Pb2CoCuN2 (Pmmm)

Pb2CoCuN2 was modelled from Sr2CoCuN2 (Pmmm; itself a constructed crystal) by replacing Sr by Pb.

We optimised the atoms and lattice with plane-wave PBEsol, keeping the symmetry. For comparison we relaxed it with the hybrid HSE06 and the machine-learned potential PET-OMat-S.

Computing times, on virtual CPUs of a shared AMD EPYC server
Method | k-points | One run
PBEsol | 7×7×5 | 2.4 min on 1 CPU
r2SCAN | 7×7×5 | 1.7 min on 2 CPUs
HISS | 7×7×5 | 91 s on 16 CPUs
HSE06 | 7×7×5 | 89 s on 16 CPUs
PET-OMat-S | n/a | under 1 s on 1 CPU
PBEsol+DMFT (w2dynamics) | 10×10×4 | not given
One run is the wall time to compute the 12-atom cell from scratch, at fixed geometry with those k-points, plus any analysis of its bands, orbitals and charges, which differs between methods. DMFT's k-points and times are for primitive cells, which can have fewer atoms, and one run covers its bands and all the iterations of its loop.

A machine-learned potential finds that this structure, once disturbed, distorts and gains at least 54 meV per atom. HSE06 tends to make a metal's bands too wide and its moments too large, so a GGA is often nearer to measurement. The density of states is a broadened average over interpolated bands, and can be 20% or more from the value at the Fermi level itself. Bulk Pb2CoCuN2 was computed with one antiparallel order, which can lower its symmetry. At its relaxed geometry under PBEsol, the parallel order ends within 15 meV per magnetic atom, so the true order is left open.

The crystal is orthorhombic (Pmmm). Its 12-atom cell in extended XYZ format, in Å:
12
Lattice="-3.4865 -3.6482 0 -3.4865 3.6482 0 0 0 -7.7639" pbc="T T T"
N -5.23 0 0
N -3.486 -1.824 -3.882
N -1.743 0 0
N -3.486 1.824 -3.882
Co -1.743 -1.824 -3.882
Co -1.743 1.824 -3.882
Cu -1.743 -1.824 0
Cu -1.743 1.824 0
Pb 0 0 -5.818
Pb 0 0 -1.946
Pb -3.486 0 -5.818
Pb -3.486 0 -1.946

Formation energy (eV/atom): PBEsol gives 0.430, HSE06 gives 0.512, PET-OMat-S gives 0.420
Volume per atom (Å³): PBEsol gives 16.46, HSE06 gives 17.26, PET-OMat-S gives 17.24
Density of states within 0.4 eV of E_F (states/eV per atom): PBEsol gives 0.63, HSE06 gives 0.18

It has no band gap in PBEsol, and the states at the Fermi level are mainly Co d and N p. It has none in HISS or HSE06 either. Dynamical mean-field theory (PBEsol+DMFT in w2dynamics; U = 8.1 eV and J = 0.88 eV on Co d; a static U of 6 eV on N p) describes the paramagnet at 600 K. Such results depend on U and J, and some true Mott insulators stay metals. The paramagnet is a bad metal, in which d electrons of Co scatter too strongly to form quasiparticles, so it has no mass enhancement. It has unscreened d moments of up to 1.6 μB.

At 0 K, PBEsol finds it unstable against strain. In PBEsol it is unstable against its elements.